Relaxed structures from a DFT study of an O vacancy holding one H in amorphous InGaZnO4 (cooled at 270 K/ps)

They can include metastable forms and reference structures, such as a clean host or a free molecule. Learned potentials proposed many of the starting structures, and made any amorphous part.

A periodic cell (Ga24HIn24O95Zn24, charge +1), relaxed in r2SCAN:
168
Lattice="13.0612 0 0 0 13.0612 0 0 0 13.0612" pbc="T T T"
Ga 1.271 2.577 0.228
O 2.203 4.25 0.183
In 3.768 8.627 0.16
Ga 6.112 3.519 0.294
O 10.723 0.024 0.512
O 6.804 1.858 0.619
O 12.54 1.971 0.642
In 7.63 6.902 0.643
O 3.548 10.586 0.568
Ga 11.925 11.638 0.594
O 10.886 10.16 0.687
O 9.527 5.784 0.855
O 8.566 8.882 0.89
O 7.682 12.165 0.953
In 11.539 6.297 1.065
O 5.798 8.21 1.093
In 6.792 10.248 1.086
O 5.191 4.319 1.644
In 5.88 0.243 1.771
Ga 11.666 0.917 1.988
O 1.732 2.638 2.125
O 11.652 8.035 2.098
O 2.425 12.569 2.067
In 3.201 4.35 2.205
O 12.505 12.318 2.236
H 8.161 3.835 2.433
O 11.524 4.713 2.384
O 3.508 8.402 2.426
In 9.972 9.337 2.505
O 5.528 11.24 2.462
O 4.448 1.588 2.601
Zn 8.523 12.56 2.632
Zn 9.675 4.429 2.685
In 3.552 10.598 2.665
Ga 2.7 1.2 2.756
O 1.526 5.428 2.776
O 7.093 6.538 2.75
Ga 5.282 7.624 2.811
O 1.249 10.041 2.837
Zn 6.688 4.625 2.887
In 0.161 3.843 3.136
Ga 12.917 8.924 3.12
O 8.475 10.701 3.148
O 10.168 0.227 3.339
O 7.159 0.61 3.495
O 12.153 1.963 3.492
O 4.327 6.186 3.524
In 1 11.952 3.601
In 2.38 7.078 3.866
O 11.591 9.955 3.998
O 0.421 7.599 4.225
Zn 7.807 7.588 4.165
O 6.066 8.611 4.226
O 1.773 0.863 4.343
Zn 4.937 2.503 4.26
Zn 11.068 11.849 4.349
O 3.359 3.659 4.369
O 9.341 8.553 4.439
O 3.012 11.393 4.611
In 9.833 1.686 4.724
O 9.704 3.784 4.689
O 6.253 3.988 4.67
In 7.995 10.453 5.137
O 12.708 12.635 5.135
Ga 6.668 0.475 5.247
Ga 0.007 1.52 5.232
O 0.121 3.586 5.269
In 4.644 5.264 5.415
O 4.922 1.026 5.506
Ga 10.828 9.23 5.649
Zn 7.925 3.72 5.654
O 2.801 8.472 5.67
O 2.49 5.906 5.762
O 9.954 10.951 5.838
O 8.07 1.634 5.925
Zn 12.892 7.344 5.949
In 3.043 0.205 6.005
Zn 11.294 3.858 6.019
Ga 5.624 8.612 6.048
In 2.106 3.816 6.124
Ga 2.99 10.229 6.071
O 6.91 11.948 6.123
O 11.325 1.79 6.217
O 11.044 7.512 6.278
O 5.472 6.862 6.522
O 7.395 9.009 6.55
O 1.544 1.673 6.716
O 4.705 10.055 6.737
Zn 12.957 11.716 6.827
O 12.215 9.901 6.919
O 1.869 11.469 6.968
O 4.169 4.09 7.124
Ga 2.487 7.254 7.058
O 7.743 4.447 7.404
O 10.713 4.696 7.642
O 0.725 7.348 7.603
Zn 5.684 11.505 7.615
Zn 10.19 11.436 7.743
Zn 7.964 1.318 7.93
Zn 5.976 3.862 7.925
O 4.01 12.797 7.921
Zn 10.727 6.698 7.965
O 1.437 4.15 8.146
O 6.211 1.968 8.214
O 11.836 12.494 8.183
Ga 8.032 8.741 8.278
In 11.002 1.344 8.374
O 3.491 6.799 8.521
Zn 5.522 6.794 8.483
In 0.226 9.195 8.543
O 9.156 12.989 8.513
Ga 1.306 2.156 8.556
Ga 9.119 4.332 8.621
O 9.033 7.259 8.654
O 9.04 10.191 8.715
Ga 4.676 1.263 8.8
O 12.575 2.611 8.797
Zn 12.592 4.543 8.823
O 2.335 9.368 8.87
O 9.308 2.503 8.962
In 3.294 4.666 9.117
In 2.387 11.62 9.062
O 6.43 8.361 9.206
O 3.211 2.458 9.267
O 5.44 5.085 9.435
O 6.234 11.444 9.445
O 1.434 0.526 9.543
O 11.762 6.102 9.583
O 0.457 11.006 9.875
In 8.222 11.699 9.949
Zn 12.707 12.764 10.039
O 8.627 4.929 10.342
In 2.737 7.776 10.262
O 4.842 0.68 10.527
Zn 8.931 6.902 10.527
O 12.798 8.659 10.522
O 2.115 5.731 10.613
O 11.366 0.929 10.737
Zn 9.294 1.754 10.808
Zn 6.671 4.658 10.842
Zn 2.903 1.236 10.856
Ga 11.953 7.148 11.046
Ga 6.184 8.516 11.048
O 3.023 11.566 11.045
In 5.085 11.652 11.221
O 7.897 0.48 11.271
O 4.504 7.83 11.416
Ga 0.761 9.968 11.433
O 5.762 3.047 11.581
O 9.228 10.938 11.623
O 0.315 3.314 11.662
O 7.539 7.498 11.696
O 10.337 7.789 11.739
Ga 6.176 1.223 11.927
Ga 11.825 2.266 11.976
Ga 1.122 5.01 11.958
O 1.97 8.701 12.016
O 6.198 10.089 12.038
O 10.124 2.963 12.069
Zn 9.135 4.503 12.43
O 12.755 6.168 12.434
Ga 9.725 9.402 12.478
O 2.205 1.151 12.598
O 0.393 11.325 12.654
Zn 9.037 12.595 12.74
O 7.226 4.939 12.818
O 5.147 12.957 12.869
In 2.392 12.182 13.036

A periodic cell (Ga24HIn24O95Zn24, charge +1), relaxed in HSE06:
168
Lattice="13.0612 0 0 0 13.0612 0 0 0 13.0612" pbc="T T T"
In 3.716 8.613 0.15
Ga 1.274 2.575 0.221
O 2.192 4.248 0.177
Ga 6.145 3.482 0.308
O 10.75 0.025 0.388
O 12.537 1.986 0.632
In 7.646 6.901 0.633
O 3.482 10.569 0.569
Ga 11.883 11.654 0.619
O 6.784 1.804 0.655
O 9.538 5.851 0.728
O 10.864 10.156 0.675
In 6.653 10.237 0.935
O 5.731 8.203 1.046
O 8.511 8.954 0.984
In 11.507 6.292 1.103
O 7.723 12.043 1.062
O 5.185 4.229 1.658
In 5.856 0.171 1.789
Ga 11.584 1.027 1.951
O 2.304 12.56 2.038
O 1.762 2.627 2.108
O 11.624 8.046 2.104
In 3.205 4.315 2.193
H 8.188 3.891 2.407
O 11.53 4.685 2.387
O 3.441 8.362 2.395
O 5.485 11.159 2.413
O 12.257 12.316 2.358
In 10.017 9.472 2.511
O 4.417 1.479 2.627
Zn 8.603 12.859 2.558
O 7.034 6.526 2.673
In 3.493 10.557 2.655
Ga 2.661 1.162 2.756
O 9.912 1.192 2.802
Zn 9.734 4.265 2.804
O 1.544 5.386 2.769
Ga 5.218 7.605 2.758
O 1.188 10.038 2.817
Zn 6.676 4.618 2.883
Ga 12.926 8.847 3.143
In 0.184 3.837 3.158
O 7.068 0.555 3.501
O 12.345 1.926 3.504
O 4.312 6.151 3.496
O 9.349 11.346 3.517
In 0.928 11.943 3.57
In 2.382 7.022 3.862
Zn 7.717 7.658 4.013
O 11.671 9.839 4.109
Zn 4.928 2.455 4.248
O 0.423 7.497 4.21
O 5.97 8.588 4.171
O 9.114 8.787 4.278
Zn 11.092 11.761 4.266
O 1.782 0.793 4.36
O 3.37 3.634 4.371
O 2.976 11.352 4.572
In 9.863 1.711 4.742
O 6.257 3.967 4.663
O 9.726 3.813 4.776
O 12.644 12.604 5.121
Ga 0.039 1.508 5.222
In 8.222 10.532 5.224
Ga 6.668 0.446 5.255
O 0.137 3.635 5.295
In 4.663 5.251 5.395
O 4.926 0.997 5.533
Zn 7.921 3.714 5.665
O 2.52 5.888 5.75
O 2.731 8.461 5.673
Ga 11.054 9.297 5.813
O 8.099 1.592 5.907
In 3.051 0.178 6.006
Zn 12.914 7.264 5.95
Ga 5.659 8.63 6.002
Ga 2.973 10.212 6.038
In 2.127 3.812 6.117
Zn 11.335 3.86 6.059
O 10.093 10.859 6.084
O 6.966 11.923 6.111
O 11.343 1.775 6.208
O 11.049 7.538 6.257
O 5.458 6.879 6.486
O 7.399 9.058 6.544
O 1.547 1.667 6.693
O 4.692 10.043 6.688
Zn 12.972 11.739 6.84
Ga 2.502 7.226 7.046
O 12.452 9.865 6.956
O 1.901 11.484 6.96
O 4.181 4.101 7.11
O 7.737 4.415 7.42
O 0.742 7.29 7.608
Zn 5.681 11.471 7.576
O 10.71 4.711 7.664
Zn 7.988 1.315 7.928
Zn 5.966 3.825 7.935
Zn 10.195 11.449 7.922
O 4.009 12.785 7.931
Zn 10.704 6.701 7.957
O 1.467 4.145 8.136
O 6.217 1.933 8.216
O 11.852 12.509 8.206
Ga 8.009 8.747 8.271
In 11.034 1.361 8.392
Zn 5.514 6.763 8.441
Ga 1.321 2.16 8.53
O 3.487 6.782 8.52
Ga 9.117 4.324 8.629
O 9.022 7.276 8.64
In 0.302 9.12 8.604
O 9.148 12.994 8.608
Ga 4.683 1.238 8.809
O 12.596 2.636 8.754
Zn 12.62 4.571 8.837
O 8.996 10.179 8.798
O 2.368 9.354 8.918
O 9.331 2.498 8.951
In 3.299 4.654 9.113
In 2.373 11.612 9.056
O 6.416 8.32 9.201
O 3.221 2.45 9.251
O 5.429 5.064 9.437
O 6.206 11.464 9.417
O 1.439 0.528 9.512
O 11.777 6.133 9.586
O 0.472 10.995 9.907
In 8.164 11.689 9.991
Zn 12.732 12.766 10.043
O 8.611 4.945 10.33
In 2.75 7.738 10.272
O 4.835 0.689 10.547
Zn 8.911 6.923 10.518
O 2.103 5.715 10.614
O 12.776 8.661 10.551
O 11.398 0.962 10.699
Zn 2.89 1.223 10.842
Zn 9.316 1.703 10.797
Zn 6.659 4.629 10.848
Ga 6.147 8.471 11.03
O 2.998 11.608 11.04
Ga 11.923 7.151 11.074
In 5.044 11.667 11.159
O 7.904 0.455 11.306
O 4.483 7.785 11.434
Ga 0.732 9.957 11.463
O 5.812 3.004 11.601
O 0.303 3.325 11.667
O 7.557 7.569 11.724
O 10.309 7.83 11.71
O 9.122 10.895 11.658
Ga 6.204 1.185 11.955
Ga 11.815 2.278 11.971
O 10.115 2.956 12.039
Ga 1.103 5.018 11.971
O 1.959 8.689 12
O 6.108 10.076 11.958
Zn 9.143 4.51 12.408
O 12.728 6.171 12.461
Ga 9.659 9.383 12.51
O 2.187 1.134 12.586
O 0.365 11.297 12.708
O 7.211 4.933 12.821
Zn 9.012 12.536 12.778
O 5.239 12.867 12.858
In 2.342 12.166 13.026

A periodic cell (Ga24HIn24O95Zn24, charge +1), relaxed in r2SCAN:
168
Lattice="13.0612 0 0 0 13.0612 0 0 0 13.0612" pbc="T T T"
In 3.991 8.876 0.035
In 2.155 12.248 0.065
Ga 1.253 2.628 0.188
O 2.181 4.276 0.17
O 10.943 9.989 0.214
O 10.626 13.012 0.169
O 12.506 2.05 0.374
Ga 6.714 3.893 0.546
O 9.637 6.058 0.463
Ga 11.766 11.559 0.496
In 7.72 7.076 0.609
O 3.514 10.796 0.563
O 8.566 9.017 0.89
In 11.559 6.313 1.103
O 5.782 8.296 1.08
O 7.679 12.169 1.175
In 6.792 10.226 1.329
Ga 11.437 1.008 1.47
O 5.284 4.247 1.633
O 7.992 3.732 1.885
O 11.871 8.143 1.899
In 5.79 0.109 1.981
O 12.391 12.539 2.022
O 1.573 2.681 2.12
In 3.29 4.449 2.107
O 2.339 12.691 2.118
O 11.561 4.626 2.291
In 10.132 9.46 2.267
H 10.137 11.331 2.343
O 3.468 8.436 2.398
Zn 9.81 3.745 2.547
O 5.364 11.213 2.525
O 4.408 1.589 2.598
O 7.049 6.698 2.644
O 1.61 5.575 2.654
Ga 5.225 7.591 2.741
In 3.39 10.588 2.682
Ga 2.627 1.325 2.81
O 10.533 1.858 2.769
O 1.19 10.193 2.772
Zn 8.599 12.182 2.853
Zn 6.752 4.826 2.988
In 0.28 4.092 3.112
Ga 12.993 8.927 3.106
O 4.298 6.125 3.445
O 7.965 10.271 3.391
In 0.805 12.094 3.476
O 7.108 0.503 3.57
O 9.562 8.08 3.831
In 2.42 7.144 3.853
Zn 7.702 8.209 3.858
O 11.638 9.839 4.049
Zn 4.928 2.592 4.194
O 5.815 8.569 4.205
O 3.265 3.631 4.267
O 0.485 7.661 4.265
O 1.647 0.914 4.364
O 9.618 3.669 4.634
O 2.963 11.427 4.64
O 9.444 12.529 4.588
In 9.653 1.509 4.668
O 6.216 4.043 4.672
Zn 11.06 11.555 4.767
O 0.073 3.405 5.086
Ga 10.517 8.742 5.242
O 12.677 12.615 5.164
Ga 6.565 0.592 5.327
In 4.665 5.329 5.407
In 8.014 10.865 5.4
O 4.815 1.14 5.502
Ga 0.077 1.462 5.517
Zn 7.928 3.788 5.623
O 2.539 5.891 5.716
O 2.834 8.485 5.696
O 7.93 1.754 5.946
Zn 11.152 3.794 5.888
In 3.033 0.165 5.991
Ga 5.622 8.632 6.025
O 9.955 10.343 6.048
O 11.308 1.737 6.118
In 2.129 3.803 6.069
Zn 13.016 7.971 6.053
Ga 3.02 10.249 6.083
O 11.185 7.364 6.163
O 7.415 9.066 6.407
O 6.812 12.184 6.415
O 5.452 6.893 6.564
O 1.552 1.655 6.765
O 4.735 10.094 6.75
Zn 0.002 11.614 6.836
O 12.585 9.769 6.933
Ga 2.535 7.208 7.039
O 1.956 11.517 7.027
O 4.16 4.083 7.089
O 7.713 4.505 7.373
O 10.703 4.65 7.547
O 0.831 7.355 7.66
Zn 10.289 11.219 7.81
Zn 5.556 11.518 7.791
Zn 7.945 1.303 7.885
Zn 5.977 3.866 7.872
Zn 10.774 6.67 7.861
O 3.991 12.868 7.991
O 1.427 4.146 8.069
Ga 8.044 8.728 8.129
O 11.839 12.39 8.128
In 10.965 1.274 8.298
O 6.219 2.004 8.317
O 9.03 7.236 8.437
O 9.171 12.937 8.382
Ga 9.118 4.333 8.54
O 3.528 6.795 8.525
Zn 5.543 6.782 8.523
Ga 1.285 2.183 8.597
O 12.534 2.596 8.668
Zn 12.555 4.532 8.68
In 0.42 9.181 8.661
O 8.972 10.168 8.744
Ga 4.638 1.34 8.816
O 9.289 2.495 8.899
O 2.516 9.473 8.981
In 3.266 4.682 9.085
O 6.479 8.374 9.141
In 2.411 11.647 9.137
O 3.159 2.477 9.31
O 1.361 0.535 9.532
O 5.427 5.011 9.454
O 11.781 6.076 9.482
O 6.121 11.441 9.63
In 8.162 11.753 9.846
O 0.483 10.978 9.985
Zn 12.673 12.709 10.005
O 8.632 5.031 10.227
Zn 8.911 7.014 10.34
In 2.84 7.797 10.291
O 4.898 0.868 10.585
O 11.373 0.978 10.579
O 2.197 5.768 10.617
O 13.06 8.486 10.576
Zn 9.338 1.81 10.779
Zn 6.693 4.733 10.824
Zn 2.825 1.138 10.871
Ga 11.965 7.088 10.976
Ga 6.258 8.725 10.97
O 3.027 11.996 11.113
O 7.973 0.509 11.224
O 4.665 7.846 11.339
O 0.456 3.345 11.448
O 10.369 7.886 11.35
Ga 0.739 9.896 11.545
In 5.046 11.813 11.459
O 7.83 8.039 11.63
O 8.911 10.916 11.576
Ga 6.313 1.284 11.711
Ga 11.909 2.418 11.67
O 10.221 3.124 11.869
Ga 1.146 5.055 11.909
O 6.648 3.012 11.987
O 2.163 8.833 12.021
Zn 9.32 4.768 12.158
Ga 9.495 9.301 12.218
O 5.926 10.119 12.215
O 12.723 6.104 12.388
O 7.18 5.385 12.596
O 2.23 1.21 12.661
O 0.34 11.28 12.699
Zn 8.849 12.455 12.751
O 5.517 0.211 12.972

A periodic cell (Ga24HIn24O95Zn24, charge +1), relaxed in HSE06:
168
Lattice="13.0612 0 0 0 13.0612 0 0 0 13.0612" pbc="T T T"
In 2.154 12.255 0.053
Ga 1.248 2.629 0.192
O 2.171 4.283 0.189
O 10.934 9.981 0.216
O 10.619 12.991 0.172
O 12.505 2.023 0.383
O 9.642 6.061 0.456
Ga 11.766 11.547 0.492
Ga 6.702 3.903 0.554
In 7.726 7.071 0.608
O 3.426 10.761 0.589
O 8.554 9.01 0.899
In 11.557 6.317 1.095
O 5.749 8.32 1.087
O 7.661 12.138 1.17
In 6.782 10.216 1.348
Ga 11.422 0.992 1.469
O 5.264 4.24 1.631
O 7.985 3.759 1.884
O 11.87 8.133 1.914
In 5.753 0.092 1.965
O 12.356 12.519 2.034
O 1.558 2.685 2.121
In 3.286 4.46 2.114
O 2.303 12.706 2.101
O 11.575 4.639 2.286
In 10.137 9.444 2.257
H 10.138 11.283 2.369
O 3.452 8.434 2.46
O 5.321 11.206 2.478
O 4.392 1.574 2.594
Zn 9.812 3.743 2.553
O 7.033 6.712 2.619
O 1.619 5.572 2.677
Ga 5.203 7.607 2.748
In 3.36 10.569 2.69
Ga 2.611 1.328 2.801
O 10.517 1.851 2.758
O 1.175 10.201 2.811
Zn 8.538 12.184 2.868
Zn 6.725 4.84 2.982
In 0.284 4.101 3.11
Ga 12.991 8.919 3.122
O 7.918 10.282 3.411
O 7.063 0.488 3.545
O 4.304 6.123 3.455
In 0.79 12.106 3.458
O 9.554 8.107 3.831
Zn 7.695 8.206 3.839
In 2.421 7.139 3.874
O 11.647 9.826 4.067
Zn 4.912 2.588 4.192
O 5.818 8.552 4.219
O 3.257 3.63 4.263
O 0.497 7.668 4.284
O 1.648 0.902 4.359
O 9.627 3.659 4.64
O 2.993 11.428 4.645
O 9.443 12.547 4.562
In 9.68 1.511 4.671
O 6.208 4.052 4.669
Zn 11.053 11.561 4.717
O 0.09 3.403 5.072
Ga 10.513 8.757 5.241
O 12.679 12.614 5.153
Ga 6.565 0.582 5.308
In 4.673 5.339 5.412
In 8.019 10.856 5.407
O 4.816 1.128 5.494
Ga 0.093 1.464 5.508
Zn 7.921 3.774 5.613
O 2.552 5.894 5.722
O 2.83 8.49 5.716
O 7.938 1.738 5.917
Zn 11.157 3.797 5.891
In 3.041 0.156 5.98
Ga 5.636 8.63 6.033
O 9.956 10.364 6.035
O 11.326 1.741 6.112
In 2.143 3.811 6.061
Zn 13.008 7.994 6.069
Ga 3.038 10.25 6.082
O 11.177 7.391 6.171
O 7.421 9.074 6.424
O 6.822 12.18 6.392
O 5.453 6.895 6.569
O 1.569 1.654 6.747
O 4.745 10.085 6.757
Zn 0.014 11.616 6.827
Ga 2.537 7.209 7.044
O 12.578 9.783 6.981
O 1.973 11.511 7.031
O 4.167 4.095 7.079
O 7.723 4.479 7.372
O 10.708 4.651 7.554
O 0.841 7.374 7.665
Zn 10.311 11.217 7.806
Zn 5.566 11.527 7.774
Zn 7.961 1.308 7.866
Zn 5.979 3.858 7.879
Zn 10.766 6.671 7.861
O 3.996 12.868 7.989
O 1.446 4.14 8.054
Ga 8.049 8.736 8.142
O 11.852 12.409 8.124
In 10.986 1.28 8.296
O 6.223 1.992 8.301
O 9.029 7.245 8.447
O 9.185 12.945 8.396
Ga 9.122 4.325 8.541
O 3.524 6.787 8.53
Zn 5.539 6.783 8.525
Ga 1.306 2.179 8.574
O 12.558 2.591 8.654
Zn 12.565 4.532 8.684
In 0.446 9.186 8.675
O 8.983 10.176 8.739
Ga 4.646 1.337 8.81
O 9.313 2.491 8.888
O 2.525 9.471 9.014
In 3.271 4.68 9.077
In 2.422 11.646 9.14
O 6.487 8.373 9.153
O 3.174 2.482 9.296
O 1.389 0.54 9.519
O 5.425 5.006 9.454
O 11.794 6.083 9.485
O 6.155 11.484 9.612
In 8.189 11.756 9.842
O 0.513 10.99 9.991
Zn 12.698 12.724 9.987
O 8.63 5.024 10.226
Zn 8.91 7.01 10.346
In 2.852 7.779 10.296
O 4.912 0.887 10.583
O 11.393 0.991 10.578
O 2.204 5.754 10.619
O 13.027 8.521 10.577
Zn 9.364 1.794 10.767
Zn 6.686 4.725 10.833
Zn 2.838 1.144 10.868
Ga 11.965 7.101 10.974
Ga 6.252 8.708 10.977
O 3.055 11.997 11.11
O 7.981 0.514 11.23
O 4.665 7.827 11.341
O 10.363 7.88 11.358
In 5.074 11.833 11.414
O 0.437 3.361 11.488
Ga 0.755 9.9 11.542
O 7.822 8.035 11.643
O 8.896 10.902 11.571
Ga 6.326 1.288 11.714
Ga 11.906 2.415 11.693
O 10.219 3.113 11.879
Ga 1.15 5.065 11.923
O 6.632 3.014 12.007
O 2.166 8.815 12.004
Zn 9.315 4.755 12.163
Ga 9.492 9.297 12.222
O 5.872 10.115 12.189
O 12.73 6.128 12.391
O 2.215 1.21 12.648
O 7.172 5.389 12.604
O 0.342 11.276 12.701
Zn 8.838 12.437 12.755
O 5.53 0.196 12.955
In 4.002 8.908 13.059

A periodic cell (Ga24HIn24O95Zn24, charge +1), relaxed in r2SCAN:
168
Lattice="13.0612 0 0 0 13.0612 0 0 0 13.0612" pbc="T T T"
In 2.198 12.141 0.01
O 2.228 4.248 0.147
In 3.867 8.729 0.104
Ga 1.301 2.572 0.232
O 9.574 5.999 0.51
O 3.623 10.721 0.542
O 12.567 1.921 0.603
Ga 6.616 3.754 0.586
In 7.699 7.02 0.628
O 10.914 10.097 0.616
Ga 11.811 11.684 0.636
O 10.512 12.985 0.552
O 8.56 9.005 1.036
In 6.784 10.247 0.988
O 5.82 8.239 1.061
O 7.677 12.207 1.116
In 11.492 6.204 1.179
O 5.19 4.14 1.672
In 5.798 13.046 1.889
O 7.818 3.446 1.99
Ga 11.754 1.174 2.087
O 1.799 2.632 2.104
In 3.203 4.353 2.126
O 2.323 12.531 2.072
O 11.656 7.975 2.183
O 11.431 4.478 2.296
O 12.36 12.452 2.276
Zn 9.112 12.891 2.273
O 3.52 8.39 2.356
In 10.112 9.476 2.525
O 5.549 11.075 2.518
O 10.014 1.547 2.645
Zn 9.692 3.556 2.619
O 4.466 1.387 2.676
O 1.543 5.479 2.693
O 7.07 6.512 2.686
O 1.214 10.011 2.74
In 3.477 10.544 2.657
Ga 2.66 1.155 2.765
Ga 5.283 7.608 2.768
Zn 6.602 4.655 3.022
H 7.354 1.698 3.221
In 0.163 4.009 3.241
Ga 12.954 8.829 3.198
O 9.278 11.299 3.384
O 7.153 0.77 3.468
O 4.35 6.147 3.485
In 0.878 11.872 3.58
O 12.549 2.044 3.663
In 2.429 7.08 3.836
Zn 7.796 7.602 4.037
O 11.721 9.927 4.111
O 6.034 8.577 4.193
Zn 4.823 2.495 4.284
O 0.522 7.595 4.339
O 9.193 8.732 4.294
O 1.813 0.723 4.375
O 3.263 3.637 4.357
O 3.01 11.319 4.583
Zn 10.824 11.886 4.599
O 9.638 3.518 4.699
O 6.197 3.921 4.75
In 9.9 1.323 4.907
In 8.152 10.487 5.118
O 12.69 12.508 5.183
Ga 6.659 0.522 5.349
Ga 0.054 1.308 5.311
O 13.009 4.555 5.339
In 4.648 5.264 5.441
O 4.908 1.023 5.539
O 2.936 8.439 5.648
Zn 7.947 3.654 5.673
O 2.576 5.91 5.728
Ga 11.089 9.172 5.75
Zn 12.866 6.555 5.794
Zn 11.185 3.911 5.9
In 3.047 0.142 5.997
O 7.971 1.632 6.034
Ga 5.634 8.61 6.02
O 6.881 11.907 6.004
In 2 3.9 6.091
O 11.132 7.399 6.15
Ga 3.018 10.197 6.06
O 10.014 10.713 6.061
O 11.552 1.93 6.283
O 5.505 6.855 6.535
O 7.382 9.066 6.521
O 1.461 1.766 6.645
O 4.719 10.05 6.759
O 1.89 11.45 6.948
Zn 12.964 11.658 6.91
Ga 2.487 7.254 7.022
O 4.144 4.077 7.149
O 12.252 9.875 7.087
O 7.71 4.44 7.406
O 0.712 7.213 7.461
O 10.674 4.694 7.623
Zn 5.691 11.49 7.598
Zn 5.954 3.862 7.919
Zn 10.722 6.702 7.88
Zn 10.204 11.401 7.861
O 3.984 12.809 7.928
Zn 7.944 1.34 8.01
O 1.385 4.159 8.117
Ga 8.024 8.729 8.214
O 11.814 12.522 8.196
In 11.028 1.398 8.35
O 6.19 1.995 8.377
Ga 1.245 2.183 8.536
O 3.476 6.787 8.515
Zn 5.499 6.752 8.492
In 0.265 8.962 8.531
O 9.127 12.978 8.548
Ga 9.099 4.365 8.608
O 9.025 7.247 8.562
Ga 4.594 1.293 8.777
Zn 12.526 4.563 8.777
O 2.344 9.335 8.848
O 9.008 10.152 8.79
O 9.316 2.524 8.969
O 12.559 2.642 8.96
In 2.317 11.553 9.049
In 3.233 4.667 9.099
O 6.438 8.322 9.184
O 3.12 2.439 9.276
O 1.353 0.485 9.429
O 5.398 5.02 9.505
O 6.143 11.497 9.471
O 11.733 6.129 9.553
O 0.408 10.951 9.906
In 8.154 11.67 9.921
Zn 12.654 12.722 10.044
O 8.606 5.027 10.309
In 2.743 7.764 10.286
O 4.812 0.786 10.548
Zn 8.947 7.022 10.464
O 13.01 8.473 10.537
O 2.09 5.741 10.621
O 11.351 0.904 10.786
Zn 2.737 1.099 10.805
Zn 9.359 1.746 10.806
Zn 6.65 4.71 10.886
Ga 6.205 8.565 11.005
O 2.963 11.815 11.034
Ga 11.949 7.093 11.073
O 7.926 0.472 11.232
In 4.997 11.735 11.268
O 4.559 7.804 11.389
Ga 0.689 9.931 11.454
O 10.383 7.932 11.552
Ga 6.229 1.2 11.69
O 0.342 3.304 11.678
O 7.748 7.903 11.719
O 8.976 10.865 11.674
Ga 11.837 2.302 11.95
O 6.498 2.932 12.003
O 10.142 3.022 12.029
Ga 1.1 5.016 11.975
O 2.088 8.853 12.002
O 6.008 10.12 12.05
Zn 9.245 4.669 12.237
O 12.712 6.126 12.484
Ga 9.632 9.354 12.465
O 2.191 1.112 12.605
O 7.15 5.255 12.697
O 0.281 11.295 12.68
Zn 8.922 12.523 12.672
O 5.429 0.058 12.898
